Relaxed structures: Fm-3m Rb2S(111) on Pcca BiGaO3(010)

2 cells of Rb2S(111) on 1 of BiGaO3(010), with [10-1] along [100]; the film is strained by +4.5% and −0.8% in the plane and −1.6% along its normal. The learned potential PET-MAD placed the film on the substrate, for up to three pairs of terminations. DFT then relaxed up to 6 Å on each side of the interface, with the rest of the substrate held and the rest of the film rigid, and the same atoms of each slab alone.

The interface (16 Bi, 16 Ga, 48 O, 20 Rb and 10 S atoms), relaxed in r2SCAN+rVV10:
110
Lattice="5.4134 0 0 0 9.8779 0 0 0 56" pbc="T T F"
Bi 4.072 3.825 7.474
Bi 4.05 8.764 7.477
O 3.365 0.683 8.167
O 2.163 4.088 8.171
O 4.756 5.623 8.164
O 0.546 9.03 8.171
O 5.036 2.805 9.122
O 3.084 7.744 9.122
Ga 3.898 1.407 9.735
Ga 1.305 3.537 9.661
Ga 4.221 6.343 9.736
Ga 1.401 8.476 9.662
O 2.5 2.376 10.495
O 0.205 7.316 10.494
O 4.879 0.551 11.038
O 3.241 5.491 11.042
O 0.538 4.495 11.055
O 2.169 9.433 11.056
Bi 1.331 1.16 12.268
Bi 4.071 3.86 12.255
Bi 1.375 6.098 12.267
Bi 4.05 8.799 12.252
O 3.219 0.504 13.449
O 2.194 4.435 13.449
O 4.901 5.443 13.449
O 0.512 9.374 13.449
O 0 2.47 14.116
O 2.707 7.408 14.116
Ga 4.06 1.39 14.834
Ga 1.353 3.549 14.834
Ga 4.06 6.329 14.834
Ga 1.353 8.488 14.834
O 2.707 2.47 15.551
O 0 7.408 15.551
O 4.901 0.504 16.218
O 0.512 4.435 16.218
O 3.219 5.443 16.218
O 2.194 9.374 16.218
Bi 1.353 1.125 17.405
Bi 4.06 3.814 17.405
Bi 1.353 6.064 17.405
Bi 4.06 8.753 17.405
O 3.219 0.504 18.592
O 2.194 4.435 18.592
O 4.901 5.443 18.592
O 0.512 9.374 18.592
O 0 2.47 19.259
O 2.707 7.408 19.259
Ga 4.06 1.39 19.977
Ga 1.353 3.549 19.977
Ga 4.06 6.329 19.977
Ga 1.353 8.488 19.977
O 2.707 2.47 20.694
O 0 7.408 20.694
O 4.901 0.504 21.361
O 0.512 4.435 21.361
O 3.219 5.443 21.361
O 2.194 9.374 21.361
Bi 1.376 1.109 22.548
Bi 4.038 3.807 22.544
Bi 1.331 6.048 22.548
Bi 4.081 8.746 22.544
O 3.251 0.478 23.701
O 4.868 5.417 23.701
O 2.209 4.514 23.835
O 0.497 9.453 23.835
O 5.295 2.641 24.343
O 2.824 7.58 24.343
Ga 4.074 1.435 25.045
Ga 4.044 6.373 25.045
Ga 1.315 3.536 25.121
Ga 1.39 8.475 25.121
O 2.493 2.209 25.639
O 0.211 7.149 25.639
O 4.806 0.864 26.615
O 3.312 5.803 26.615
O 0.884 4.134 26.819
O 1.82 9.073 26.82
Bi 1.26 1.107 27.484
Bi 1.445 6.045 27.483
Rb 3.851 3.395 27.846
Rb 4.267 8.334 27.846
S 0.037 0.765 29.927
S 2.665 5.703 29.928
Rb 0.049 4.015 30.917
Rb 2.651 8.954 30.916
Rb 5.403 0.834 33.199
Rb 2.702 5.773 33.199
S 5.406 4.106 34.245
S 2.7 9.044 34.245
Rb 2.698 2.44 35.319
Rb 5.405 7.379 35.319
Rb 5.408 4.12 37.557
Rb 2.701 9.059 37.557
S 2.7 2.459 38.63
S 5.406 7.398 38.63
Rb 5.405 0.793 39.704
Rb 2.698 5.732 39.704
Rb 2.701 2.474 41.942
Rb 5.408 7.413 41.942
S 5.406 0.813 43.015
S 2.7 5.752 43.015
Rb 5.405 4.086 44.089
Rb 2.698 9.025 44.089
Rb 0 0.851 46.327
Rb 2.707 5.79 46.327
S 5.411 4.12 47.435
S 2.704 9.059 47.435
Rb 2.699 2.483 48.533
Rb 5.406 7.421 48.533

The strained slab of Fm-3m Rb2S(111) alone (20 Rb and 10 S atoms), relaxed in r2SCAN+rVV10:
30
Lattice="5.4134 0 0 0 9.8779 0 0 0 33.6" pbc="T T F"
Rb 2.685 2.43 6.952
Rb 5.392 7.369 6.958
S 5.392 0.793 8.023
S 2.686 5.732 8.025
Rb 5.393 4.07 9.126
Rb 2.686 9.01 9.124
Rb 5.401 0.861 11.351
Rb 2.695 5.8 11.354
S 5.402 4.136 12.428
S 2.696 9.075 12.428
Rb 2.694 2.47 13.502
Rb 5.401 7.409 13.502
Rb 5.404 4.15 15.74
Rb 2.698 9.089 15.74
S 2.696 2.489 16.813
S 5.402 7.428 16.813
Rb 5.401 0.824 17.887
Rb 2.694 5.763 17.887
Rb 2.698 2.504 20.125
Rb 5.404 7.443 20.125
S 5.402 0.843 21.198
S 2.696 5.782 21.198
Rb 5.401 4.116 22.272
Rb 2.694 9.055 22.272
Rb 5.41 0.881 24.51
Rb 2.703 5.82 24.51
S 5.407 4.151 25.618
S 2.701 9.089 25.618
Rb 2.696 2.513 26.716
Rb 5.402 7.452 26.716
